Relaxed structures: Fm-3m Cu(111) on R-3m UO2F2(0001)

3 cells of Cu(111) on 1 of UO2F2(0001), with [11-2] along [1-210]; the film is strained by −3.9% and −3.9% in the plane and +2.4% along its normal. The learned potential PET-MAD placed the film on the substrate, for up to three pairs of terminations. DFT then relaxed up to 6 Å on each side of the interface, with the rest of the substrate held and the rest of the film rigid, and the same atoms of each slab alone.

The interface (18 Cu, 8 F, 8 O and 4 U atoms), relaxed in r2SCAN+rVV10:
38
Lattice="4.2003 0 0 -2.1001 3.6375 0 0 0 44.8" pbc="T T F"
O -2.091 3.624 7.014
F 2.101 1.199 8.798
F 0.001 2.412 8.757
U 2.104 3.629 8.768
O -2.094 3.633 10.524
O 0 2.425 12.007
F 2.1 1.212 13.741
F 0 0 13.802
U 0 2.425 13.771
O 0 2.425 15.536
O 2.1 1.212 16.947
F 0 0 18.681
U 2.1 1.212 18.712
F 0 2.425 18.743
O 2.101 1.217 20.465
O 0.001 0.019 21.928
U 0.003 0.025 23.682
F 0.003 2.45 23.743
F 2.103 1.237 23.779
O 0.004 0.029 25.55
Cu 1.046 0.702 27.377
Cu 1.039 3.123 27.371
Cu -1.058 1.915 27.492
Cu 2.438 0.697 29.487
Cu 0.357 1.92 29.484
Cu -1.759 3.136 29.523
Cu -0.353 0.721 31.588
Cu 1.749 1.927 31.604
Cu -0.349 3.141 31.601
Cu 1.049 0.716 33.709
Cu -1.051 1.928 33.709
Cu 1.049 3.141 33.709
Cu 2.446 0.709 35.79
Cu 0.346 1.921 35.79
Cu -1.754 3.134 35.79
Cu -0.353 0.709 37.877
Cu 1.747 1.921 37.877
Cu -0.354 3.134 37.877

The slab of R-3m UO2F2(0001) alone (8 F, 8 O and 4 U atoms), relaxed in r2SCAN+rVV10:
20
Lattice="4.2003 0 0 -2.1001 3.6375 0 0 0 32" pbc="T T F"
O -2.091 3.624 6.774
F 0.001 2.412 8.517
U 2.104 3.629 8.529
F 2.101 1.199 8.559
O -2.094 3.633 10.285
O 0 2.425 11.767
F 2.1 1.212 13.501
U 0 2.425 13.531
F 0 0 13.562
O 0 2.425 15.296
O 2.1 1.212 16.707
F 0 0 18.442
U 2.1 1.212 18.472
F 0 2.425 18.503
O 2.101 1.215 20.22
O -0.001 0.012 21.726
F 0 2.439 23.449
U 0 0.013 23.472
F 2.1 1.226 23.49
O 0 0.015 25.22

The strained slab of Fm-3m Cu(111) alone (18 Cu atoms), relaxed in r2SCAN+rVV10:
18
Lattice="4.2003 0 0 -2.1001 3.6375 0 0 0 24" pbc="T T F"
Cu 1.051 0.717 6.72
Cu -1.049 1.929 6.72
Cu 1.051 3.142 6.72
Cu 2.451 0.717 8.825
Cu 0.351 1.929 8.825
Cu -1.749 3.142 8.825
Cu -0.347 0.72 10.928
Cu 1.753 1.933 10.928
Cu -0.347 3.145 10.928
Cu 1.051 0.716 13.039
Cu -1.049 1.928 13.039
Cu 1.051 3.14 13.039
Cu 2.448 0.708 15.12
Cu 0.348 1.921 15.12
Cu -1.752 3.133 15.12
Cu -0.351 0.708 17.206
Cu 1.749 1.921 17.206
Cu -0.351 3.133 17.206
